Relaxed surfaces of TcNi2B2 (Pmmm)

Miller indices refer to the conventional cell with roughly a = 3.1 Å, b = 4.5 Å, c = 13.3 Å. A slab's termination, or an adsorbate's site, needn't be the most stable one. Unless it was free, the lattice is the bulk crystal's, which may come from another functional.

A (001) slab (16 B, 16 Ni and 8 Tc atoms), relaxed in r2SCAN with the first 16 atoms held:
40
Lattice="5.4101 0 0 1.9523 5.0456 0 0 0 27.093" pbc="T T F"
B 3.809 0.756 11.516
B 5.283 1.767 11.516
B 2.08 3.279 11.516
B 3.554 4.289 11.516
Ni 1.841 1.261 11.584
Ni 5.522 3.784 11.584
Tc 0 0 12.938
Tc 3.681 2.523 12.938
Tc 2.705 0 13.682
Tc 0.976 2.523 13.682
B 1.103 0.756 15.097
Ni 4.546 1.261 15.097
B 2.578 1.767 15.097
B 4.784 3.279 15.097
Ni 2.817 3.784 15.097
B 6.259 4.29 15.097
Ni 6.36 2.83 7.39
Ni 4.934 4.911 7.39
B 6.919 4.742 7.675
B 0.948 0.65 8.293
Ni 4.455 1.518 8.266
B 2.429 1.665 8.28
Ni 3.023 3.608 8.267
B 4.986 3.417 8.679
Ni 2.56 0.054 9.7
Ni 0.974 2.368 9.7
Ni 3.681 2.522 10.346
Ni 7.347 5.036 10.271
Tc 2.706 0 16.543
Tc 0.976 2.523 16.487
Tc 0.001 0 17.236
Tc 3.681 2.523 17.236
B 3.671 0.662 18.714
Ni 1.746 1.401 18.704
B 5.169 1.689 18.696
B 2.194 3.358 18.697
Ni 5.617 3.646 18.704
B 3.692 4.384 18.714
Ni 5.41 0.001 19.735
Ni 3.682 2.523 19.735

A (114) slab (48 B, 48 Ni and 24 Tc atoms), relaxed in r2SCAN:
120
Lattice="5.4101 0 0 1.5056 16.7203 0 0 0 25.6028" pbc="T T F"
B 1.948 5.888 7.372
B 0.988 10.121 7.401
B 2.962 1.733 7.59
Tc 3.608 7.204 7.644
B 2.49 9.26 7.551
B 1.514 13.528 7.572
B 5.417 14.396 7.617
Ni 4.568 2.889 7.721
Ni 5.452 5.321 7.737
Ni 4.453 9.714 7.704
Tc 2.583 11.526 7.731
Ni 1.548 15.593 7.727
B 4.475 0.876 7.803
B 3.447 5.023 7.763
Ni 3.459 13.99 7.784
Ni 1.054 1.191 7.911
Ni 2.055 3.546 8.004
Tc 0.874 7.834 7.961
Tc 5.292 12.197 8.044
Ni 4.481 16.283 8.168
B 0.415 4.092 9.215
B 4.721 8.656 9.356
B 1.476 0.228 9.524
Tc 1.923 5.77 9.54
B 3.753 13.039 9.459
Ni 2.992 1.617 9.635
Tc 6.323 10.212 9.611
Ni 3.854 4.022 9.672
Ni 2.781 8.323 9.718
Ni 5.341 14.405 9.712
Ni 6.417 16.716 9.683
Ni 1.789 12.717 9.756
Tc 4.609 6.441 9.946
Ni 0.329 2.222 10.019
Tc 3.576 10.79 10.002
Ni 2.822 14.967 10.037
B 1.898 3.631 10.13
B 0.813 8.012 10.119
B 5.238 12.336 10.216
B 4.5 16.305 10.325
B 4.044 2.74 11.267
B 6.359 15.496 11.306
B 3.017 7.115 11.358
B 1.973 11.527 11.444
Tc 5.641 4.321 11.519
Ni 3.608 12.867 11.51
Ni 1.177 0.145 11.571
Tc 4.619 8.686 11.602
Ni 2.089 2.447 11.79
Ni 1.068 6.815 11.778
Ni 5.43 11.118 11.851
Ni 3.959 0.664 11.951
Tc 2.93 4.898 11.979
Tc 1.912 9.317 12.049
Ni 6.358 13.436 12.04
B 2.453 14.835 12.047
Ni 4.434 15.086 11.977
B 5.518 2.124 12.093
B 4.507 6.51 12.202
B 3.453 10.945 12.285
B 2.403 1.18 13.318
B 1.349 5.615 13.401
B 5.749 10.001 13.51
Tc 3.945 2.807 13.554
Tc 2.927 7.226 13.623
Ni 2.928 13.758 13.626
B 4.91 14.01 13.555
Ni 6.415 15.409 13.563
Ni 1.898 11.46 13.651
Ni 0.427 1.006 13.752
Ni 4.789 5.309 13.824
Ni 3.768 9.677 13.812
Tc 1.238 3.438 14.001
Ni 4.68 11.98 14.032
Tc 5.626 7.804 14.083
Ni 3.755 15.978 14.092
B 3.884 0.598 14.159
B 2.84 5.009 14.245
B 1.813 9.384 14.336
B 6.414 13.349 14.297
B 2.862 12.54 15.278
B 2.125 16.508 15.386
B 5.044 4.112 15.484
B 3.958 8.494 15.473
Tc 2.281 1.335 15.601
Ni 5.527 9.902 15.584
Ni 4.541 13.878 15.566
Tc 1.247 5.683 15.657
Ni 5.573 16.128 15.847
Ni 3.076 3.802 15.884
Ni 2.003 8.102 15.93
Ni 6.356 12.129 15.919
Ni 2.021 14.44 15.891
Tc 4.943 1.912 15.992
Ni 2.865 10.507 15.967
Tc 3.934 6.354 16.063
B 4.381 11.896 16.079
B 3.609 15.806 16.144
B 1.136 3.469 16.246
B 5.442 8.033 16.388
Ni 2.882 12.562 17.435
Tc 4.982 4.29 17.642
Ni 3.802 8.578 17.598
Tc 2.07 16.648 17.558
Ni 4.802 10.933 17.691
B 2.41 7.101 17.839
B 1.382 11.249 17.8
Ni 3.903 14.855 17.819
Tc 3.274 0.598 17.872
Ni 1.404 2.41 17.899
Ni 5.815 6.803 17.866
Ni 1.288 9.235 17.882
Ni 5.814 13.251 17.876
Tc 2.249 4.921 17.959
B 2.894 10.391 18.013
B 1.946 14.448 17.986
B 5.848 15.316 18.031
B 3.366 2.864 18.052
B 4.868 2.003 18.202
B 3.908 6.236 18.231

A (112) slab (40 B, 40 Ni and 20 Tc atoms), relaxed in r2SCAN:
100
Lattice="5.4101 0 0 -1.9523 14.2546 0 0 0 26.1097" pbc="T T F"
Ni 1.559 2.699 7.319
B 5.106 2.198 7.514
Tc 0.89 0.277 7.884
Ni 2.684 7.274 7.948
B 1.888 9.242 7.933
B 2.716 13.126 7.88
Ni 0.168 7.885 8.023
Tc 3.554 0.922 8.052
B 1.093 6.076 8.059
B 2.593 5.226 8.316
B -1.189 12.366 8.281
Ni 0.778 12.772 8.345
Ni 4.541 5.705 8.436
B 3.62 9.035 8.515
Ni 3.688 3.466 8.643
Tc -0.041 10.361 8.812
Tc 2.651 11.037 8.975
B 2.051 2.221 9.097
Ni 1.008 4.197 9.091
Ni 0.082 1.938 9.556
B -0.315 8.483 9.842
Ni 1.703 8.636 9.76
B 3.513 1.833 10.018
Tc 2.663 13.761 10.036
Ni 0.977 6.375 10.113
B -0.563 5.053 10.247
B 1.084 12.196 10.199
Tc 1.881 0.22 10.283
Ni 3.751 7.085 10.325
Ni 2.918 4.843 10.552
Ni -0.877 12.03 10.617
Tc 3.708 9.58 11.109
B 2.583 11.817 11.111
Ni 1.942 2.687 11.189
B 0.943 4.645 11.169
Ni 4.701 3.298 11.446
B 2.211 7.865 11.436
Tc 0.947 10.329 11.385
B 0.334 1.304 11.495
Ni 0.205 7.912 11.791
Ni 3.762 1.063 11.87
Ni -0.715 5.583 12.32
B 3.682 7.62 12.347
Tc 0.957 12.906 12.393
B 1.808 0.935 12.467
B 3.062 4.196 12.525
Ni 2.038 6.159 12.553
B -0.647 11.321 12.551
Tc -1.767 13.597 12.621
Ni 1.088 4.002 13.055
Ni 2.817 11.129 13.055
Tc 1.99 8.661 13.489
Ni 0.137 1.845 13.557
B 4.524 3.808 13.585
B 0.367 7.069 13.643
B 0.871 10.938 13.559
Tc -0.734 9.352 13.717
B 3.904 0.384 13.762
Ni 2.891 2.421 13.789
Ni 3.824 6.941 14.239
Ni 1.971 0.091 14.319
B 1.841 6.7 14.615
B 5.375 0.139 14.674
Ni 2.885 4.705 14.664
Tc -0.724 11.929 14.725
B 1.233 3.359 14.941
Ni 0.233 5.317 14.921
B 3.05 10.441 14.999
Tc 1.925 12.679 15.001
Ni 1.1 10.228 15.492
Ni 4.668 3.161 15.558
Ni 3.835 0.919 15.785
Tc 0.295 7.784 15.827
B 2.739 2.951 15.863
B -0.86 10.063 15.91
Ni 1.199 1.629 15.997
B 4.072 6.171 16.092
Tc 2.971 8.497 16.073
Ni -1.479 13.622 16.349
B 0.538 13.775 16.268
Ni 2.094 6.066 16.554
Ni 1.167 3.806 17.019
B 0.124 5.783 17.013
Tc 2.983 11.221 17.135
Tc 0.264 11.897 17.298
Ni 3.898 4.538 17.467
B 2.013 13.223 17.594
Ni 3.045 2.299 17.674
B 4.993 2.778 17.794
Ni -0.554 9.487 17.765
B 1.413 9.892 17.829
Ni 2.008 0.119 18.086
B 1.083 1.928 18.051
Tc 4.032 7.081 18.057
Ni 4.901 0.73 18.162
Tc 1.286 7.727 18.226
B 2.918 9.132 18.23
B -1.665 13.017 18.177
B 2.479 5.806 18.596
Ni 0.617 5.304 18.791

A (122) slab (48 B, 48 Ni and 24 Tc atoms), relaxed in r2SCAN:
120
Lattice="7.5717 0 0 -2.6303 13.8106 0 0 0 23.8938" pbc="T T F"
B 6.744 2.678 7.358
Ni 0.216 8.221 7.436
Tc 5.009 11.698 7.417
B -0.853 13.026 7.418
Tc 4.983 1.561 7.459
Ni 6.379 6.162 7.536
B 1.718 9.665 7.481
Ni 1.192 2.845 7.616
Ni 2.639 4.933 7.569
B 4.35 6.119 7.634
Ni 3.747 9.421 7.591
B -1.719 9.461 7.622
Ni 1.2 13.017 7.574
B 3.268 13.105 7.629
B 3.296 2.979 7.75
B 0.874 6.316 7.788
Tc 0.023 0.616 8.02
Ni 5.068 4.146 7.986
Tc -0.073 10.78 8.029
Ni 2.619 7.318 8.062
Tc 2.611 1.093 8.871
Ni 0.137 4.579 8.927
Ni 5.121 7.741 8.884
Tc 2.537 11.227 8.94
B -0.736 8.911 9.048
B 4.256 12.641 9.132
B 4.357 2.593 9.2
B 1.821 5.756 9.205
B 5.881 5.612 9.35
Ni 6.416 2.484 9.361
Ni 1.326 8.997 9.419
Ni -1.264 12.64 9.401
B 0.861 2.432 9.499
Ni 3.834 5.716 9.5
B 3.35 8.854 9.456
B 0.773 12.579 9.457
Tc 5.161 0.169 9.632
Tc 5.102 10.296 9.638
Ni 0.041 6.885 9.681
Ni 2.585 3.619 9.75
Tc 0.115 0.653 10.727
Tc 0.093 10.821 10.703
Ni 5.167 4.059 10.754
B -0.671 5.236 10.806
Ni 2.641 7.31 10.8
B 4.425 8.484 10.847
B 1.887 1.995 10.894
B 1.829 12.206 10.875
Ni -1.124 8.572 11.041
Ni 3.894 1.957 11.073
Ni 1.322 5.261 11.122
Ni 3.848 12.148 11.077
B 5.927 1.98 11.251
B 3.357 5.171 11.313
B 0.887 8.406 11.264
B -1.701 12.101 11.262
Ni 0.149 3.165 11.381
Ni 5.225 6.437 11.368
Tc 2.664 9.842 11.405
Tc 0.062 13.535 11.42
Tc 5.227 0.204 12.489
Ni 2.666 3.609 12.525
Ni 0.17 6.881 12.513
Tc 5.199 10.322 12.473
B 7.004 1.64 12.63
B 4.534 4.875 12.581
B 1.964 8.067 12.643
B -0.61 11.755 12.632
Ni 6.569 4.785 12.772
Ni 3.996 8.089 12.821
Ni 1.412 11.709 12.817
Ni 1.443 1.475 12.853
B 3.466 1.563 13.046
B 6.004 8.051 13
B 3.431 11.65 13.018
Ni 5.25 2.736 13.094
B 0.99 4.81 13.088
Ni 2.724 5.987 13.14
Tc 0.205 9.393 13.166
Tc -2.404 13.036 13.191
Ni 5.305 6.427 14.143
Ni 0.278 3.161 14.213
Tc 2.73 9.877 14.262
Tc 0.158 13.561 14.256
B 4.541 1.193 14.437
Ni 4.057 4.331 14.394
B -0.542 7.614 14.395
B 4.487 11.278 14.436
Ni 6.565 1.05 14.475
B 2.01 4.434 14.544
Ni 1.474 7.562 14.533
Ni -1.047 11.217 14.493
B 6.07 4.29 14.689
B 3.534 7.453 14.694
B 1.055 1.135 14.846
B 1.005 11.215 14.762
Ni 2.77 2.305 15.01
Ni 0.182 5.467 14.967
Tc 5.28 8.954 15.023
Tc 2.724 12.63 14.953
Ni 5.272 2.728 15.832
Ni 2.823 5.9 15.908
Tc 0.296 9.43 15.873
Tc -2.238 13.077 15.865
B -0.555 3.73 16.105
B 4.595 7.067 16.143
B 2.038 0.585 16.272
Ni 4.144 0.625 16.303
B 3.541 3.927 16.26
Ni 5.252 5.113 16.324
Ni -0.873 7.201 16.277
B 1.993 10.752 16.264
Ni 4.06 10.84 16.32
B 6.173 0.382 16.413
Ni 1.512 3.884 16.358
Tc 2.908 8.485 16.434
Ni 0.104 1.826 16.457
B 1.147 7.368 16.536
B -1.459 10.831 16.476
Tc 0.251 12.159 16.477
